Relaxed structures: Pm-3m CoGa(110) on R-3m KNdTe2(0001)

10 cells of CoGa(110) on 6 of KNdTe2(0001), with [1-1-3] along [1-210]; the film is strained by −0.8% and −2.8% in the plane and +1.4% along its normal. The learned potential PET-MAD placed the film on the substrate, for up to three pairs of terminations. DFT then relaxed up to 6 Å on each side of the interface, with the rest of the substrate held and the rest of the film rigid, and the same atoms of each slab alone.

The interface (60 Co, 60 Ga, 18 K, 18 Nd and 36 Te atoms), relaxed in r2SCAN+rVV10:
192
Lattice="-9.1912 0 0 -2.2978 -11.9398 0 0 0 50.4" pbc="T T F"
K -9.214 -7.976 6.514
K -2.321 -3.996 6.514
K -4.619 -0.016 6.514
Te -6.871 -9.275 8.441
Te -9.168 -5.295 8.441
Te -2.275 -1.315 8.441
Te -2.321 -9.302 8.464
Te -4.619 -5.322 8.464
Te -6.917 -1.343 8.464
Nd -9.211 -10.626 10.277
Nd -4.579 -10.608 10.273
Nd -6.877 -6.628 10.273
Nd -2.317 -6.646 10.277
Nd -4.615 -2.666 10.277
Nd -9.174 -2.648 10.273
Te -9.191 -7.96 12.088
Te -4.596 -7.96 12.088
Te -6.893 -3.98 12.088
Te -2.298 -3.98 12.088
Te -4.596 0 12.088
Te 0 0 12.088
K -6.893 -9.287 14.374
K -2.298 -9.287 14.374
K -9.191 -5.307 14.374
K -4.596 -5.307 14.374
K -6.893 -1.327 14.374
K -2.298 -1.327 14.374
Te -9.191 -10.613 16.66
Te -4.596 -10.613 16.66
Te -6.893 -6.633 16.66
Te -2.298 -6.633 16.66
Te -9.191 -2.653 16.66
Te -4.596 -2.653 16.66
Nd -9.191 -7.96 18.432
Nd -4.596 -7.96 18.432
Nd -6.893 -3.98 18.432
Nd -2.298 -3.98 18.432
Nd -4.596 0 18.432
Nd 0 0 18.432
Te -6.893 -9.287 20.203
Te -2.298 -9.287 20.203
Te -9.191 -5.307 20.203
Te -4.596 -5.307 20.203
Te -6.893 -1.327 20.203
Te -2.298 -1.327 20.203
K -9.191 -10.613 22.489
K -4.596 -10.613 22.489
K -6.893 -6.633 22.489
K -2.298 -6.633 22.489
K -9.191 -2.653 22.489
K -4.596 -2.653 22.489
Te -9.191 -7.96 24.775
Te -4.596 -7.96 24.775
Te -6.893 -3.98 24.775
Te -2.298 -3.98 24.775
Te -4.596 0 24.775
Te 0 0 24.775
Nd -4.6 -5.311 26.548
Nd -6.878 -9.279 26.577
Nd -2.313 -9.302 26.566
Nd -9.174 -5.297 26.572
Nd -6.915 -1.328 26.571
Nd -2.287 -1.315 26.582
Te -9.211 -10.611 28.313
Te -4.58 -10.601 28.332
Te -2.315 -6.66 28.29
Te -6.845 -6.603 28.304
Te -4.629 -2.661 28.293
Te -9.178 -2.646 28.332
K -2.369 -4.038 30.339
K -9.111 -7.871 30.362
K -4.621 -0.022 30.41
Ga -4.972 -10.861 33.35
Ga -3.366 -7.273 33.306
Ga -5.888 -6.094 33.297
Ga -8.408 -4.909 33.324
Ga -4.285 -2.508 33.346
Ga -6.796 -1.323 33.343
Ga -0.147 -0.121 33.318
Ga -7.489 -9.677 33.37
Ga -10.033 -8.486 33.457
Ga -1.749 -3.697 33.48
Co -9.56 -10.881 33.67
Co -2.913 -9.671 33.673
Co -5.426 -8.469 33.673
Co -7.947 -7.292 33.676
Co -1.292 -6.092 33.669
Co -3.832 -4.894 33.675
Co -6.344 -3.715 33.672
Co -8.863 -2.509 33.669
Co -2.221 -1.303 33.673
Co -4.735 -0.123 33.685
Ga -8.301 -11.468 35.592
Co -3.706 -11.462 35.62
Ga -10.83 -10.277 35.585
Co -6.234 -10.269 35.627
Co -8.757 -9.081 35.631
Ga -4.167 -9.073 35.587
Ga -6.689 -7.881 35.59
Co -2.099 -7.882 35.629
Ga -9.218 -6.687 35.589
Co -4.623 -6.688 35.622
Co -7.154 -5.496 35.621
Ga -2.559 -5.498 35.588
Co -9.675 -4.301 35.631
Ga -5.086 -4.304 35.59
Ga -7.608 -3.11 35.585
Co -3.019 -3.104 35.636
Co -5.541 -1.916 35.625
Ga -0.946 -1.906 35.586
Co -8.07 -0.722 35.617
Ga -3.474 -0.718 35.595
Co -9.565 -10.868 37.635
Ga -4.968 -10.867 37.612
Ga -7.495 -9.675 37.616
Co -2.901 -9.674 37.634
Ga -10.025 -8.48 37.613
Co -5.428 -8.48 37.637
Co -7.956 -7.288 37.635
Ga -3.363 -7.285 37.614
Ga -5.888 -6.092 37.609
Co -1.292 -6.092 37.634
Ga -8.412 -4.9 37.614
Co -3.82 -4.897 37.636
Co -6.348 -3.704 37.636
Ga -1.751 -3.704 37.614
Co -8.875 -2.51 37.633
Ga -4.282 -2.509 37.617
Ga -6.808 -1.317 37.61
Co -2.211 -1.316 37.636
Co -4.739 -0.122 37.638
Ga -0.143 -0.122 37.61
Co -3.705 -11.466 39.637
Co -6.232 -10.271 39.637
Co -8.76 -9.078 39.637
Co -2.096 -7.883 39.637
Co -4.624 -6.69 39.637
Co -7.152 -5.496 39.637
Co -9.679 -4.302 39.637
Co -3.016 -3.108 39.637
Co -5.543 -1.914 39.637
Co -8.071 -0.72 39.637
Ga -8.301 -11.465 39.662
Ga -10.828 -10.271 39.662
Ga -4.165 -9.077 39.662
Ga -6.692 -7.883 39.662
Ga -9.22 -6.689 39.662
Ga -2.556 -5.495 39.662
Ga -5.084 -4.301 39.662
Ga -7.611 -3.107 39.662
Ga -0.948 -1.913 39.662
Ga -3.475 -0.719 39.662
Co -9.565 -10.87 41.638
Co -2.902 -9.676 41.638
Co -5.429 -8.482 41.638
Co -7.957 -7.288 41.638
Co -1.293 -6.094 41.638
Co -3.821 -4.9 41.638
Co -6.348 -3.706 41.638
Co -8.876 -2.512 41.638
Co -2.212 -1.318 41.638
Co -4.74 -0.124 41.638
Ga -4.97 -10.869 41.679
Ga -7.498 -9.675 41.679
Ga -10.025 -8.481 41.679
Ga -3.362 -7.287 41.679
Ga -5.889 -6.093 41.679
Ga -8.417 -4.899 41.679
Ga -1.753 -3.705 41.679
Ga -4.281 -2.511 41.679
Ga -6.809 -1.317 41.679
Ga -0.145 -0.123 41.679
Co -3.705 -11.463 43.582
Co -6.233 -10.269 43.582
Co -8.76 -9.075 43.582
Co -2.097 -7.881 43.582
Co -4.624 -6.687 43.582
Co -7.152 -5.493 43.582
Co -9.68 -4.299 43.582
Co -3.016 -3.105 43.582
Co -5.543 -1.911 43.582
Co -8.071 -0.717 43.582
Ga -8.301 -11.462 43.91
Ga -10.829 -10.268 43.91
Ga -4.165 -9.074 43.91
Ga -6.693 -7.88 43.91
Ga -9.22 -6.686 43.91
Ga -2.557 -5.492 43.91
Ga -5.084 -4.298 43.91
Ga -7.612 -3.104 43.91
Ga -0.948 -1.91 43.91
Ga -3.476 -0.716 43.91

The strained slab of Pm-3m CoGa(110) alone (60 Co and 60 Ga atoms), relaxed in r2SCAN+rVV10:
120
Lattice="-9.1912 0 0 -2.2978 -11.9398 0 0 0 24" pbc="T T F"
Ga -4.971 -10.867 6.733
Ga -7.499 -9.673 6.733
Ga -10.027 -8.479 6.733
Ga -3.363 -7.285 6.733
Ga -5.891 -6.091 6.733
Ga -8.418 -4.897 6.733
Ga -1.755 -3.703 6.733
Ga -4.282 -2.509 6.733
Ga -6.81 -1.315 6.733
Ga -0.146 -0.121 6.733
Co -9.567 -10.868 7.061
Co -2.903 -9.674 7.061
Co -5.431 -8.48 7.061
Co -7.958 -7.286 7.061
Co -1.295 -6.092 7.061
Co -3.822 -4.898 7.061
Co -6.35 -3.704 7.061
Co -8.877 -2.51 7.061
Co -2.214 -1.316 7.061
Co -4.741 -0.122 7.061
Ga -8.304 -11.468 8.966
Co -3.708 -11.469 9.002
Ga -10.832 -10.274 8.966
Co -6.236 -10.275 9.002
Co -8.763 -9.081 9.002
Ga -4.168 -9.08 8.966
Ga -6.696 -7.886 8.966
Co -2.1 -7.887 9.002
Ga -9.223 -6.692 8.966
Co -4.627 -6.693 9.002
Co -7.155 -5.499 9.002
Ga -2.56 -5.498 8.966
Co -9.682 -4.305 9.002
Ga -5.087 -4.304 8.966
Ga -7.615 -3.11 8.966
Co -3.019 -3.111 9.002
Co -5.546 -1.917 9.002
Ga -0.951 -1.916 8.966
Co -8.074 -0.723 9.002
Ga -3.479 -0.722 8.966
Co -9.567 -10.871 11.006
Ga -4.971 -10.87 10.978
Ga -7.499 -9.676 10.978
Co -2.903 -9.677 11.006
Ga -10.026 -8.482 10.978
Co -5.431 -8.483 11.006
Co -7.958 -7.289 11.006
Ga -3.363 -7.288 10.978
Ga -5.89 -6.094 10.978
Co -1.295 -6.095 11.006
Ga -8.418 -4.9 10.978
Co -3.822 -4.901 11.006
Co -6.35 -3.707 11.006
Ga -1.754 -3.706 10.978
Co -8.877 -2.513 11.006
Ga -4.282 -2.512 10.978
Ga -6.809 -1.318 10.978
Co -2.214 -1.319 11.006
Co -4.741 -0.125 11.006
Ga -0.146 -0.124 10.978
Ga -8.303 -11.467 13.019
Co -3.707 -11.468 12.994
Ga -10.83 -10.273 13.019
Co -6.234 -10.274 12.994
Co -8.762 -9.08 12.994
Ga -4.167 -9.079 13.019
Ga -6.694 -7.886 13.019
Co -2.098 -7.886 12.994
Ga -9.222 -6.692 13.019
Co -4.626 -6.692 12.994
Co -7.154 -5.498 12.994
Ga -2.558 -5.497 13.019
Co -9.681 -4.304 12.994
Ga -5.086 -4.303 13.019
Ga -7.614 -3.11 13.019
Co -3.018 -3.11 12.994
Co -5.545 -1.916 12.994
Ga -0.95 -1.916 13.019
Co -8.073 -0.722 12.994
Ga -3.477 -0.722 13.019
Co -9.567 -10.872 14.995
Ga -4.972 -10.871 15.036
Ga -7.5 -9.678 15.036
Co -2.904 -9.678 14.995
Ga -10.027 -8.483 15.036
Co -5.431 -8.484 14.995
Co -7.959 -7.29 14.995
Ga -3.364 -7.29 15.036
Ga -5.891 -6.096 15.036
Co -1.295 -6.096 14.995
Ga -8.419 -4.902 15.036
Co -3.823 -4.902 14.995
Co -6.351 -3.708 14.995
Ga -1.755 -3.708 15.036
Co -8.878 -2.514 14.995
Ga -4.283 -2.514 15.036
Ga -6.811 -1.32 15.036
Co -2.214 -1.321 14.995
Co -4.742 -0.127 14.995
Ga -0.147 -0.126 15.036
Co -3.707 -11.466 16.94
Co -6.235 -10.272 16.94
Co -8.762 -9.078 16.94
Co -2.099 -7.884 16.94
Co -4.626 -6.69 16.94
Co -7.154 -5.496 16.94
Co -9.681 -4.302 16.94
Co -3.018 -3.108 16.94
Co -5.545 -1.914 16.94
Co -8.073 -0.72 16.94
Ga -8.303 -11.465 17.267
Ga -10.831 -10.271 17.267
Ga -4.167 -9.077 17.267
Ga -6.695 -7.883 17.267
Ga -9.222 -6.689 17.267
Ga -2.559 -5.495 17.267
Ga -5.086 -4.301 17.267
Ga -7.614 -3.107 17.267
Ga -0.95 -1.913 17.267
Ga -3.478 -0.719 17.267
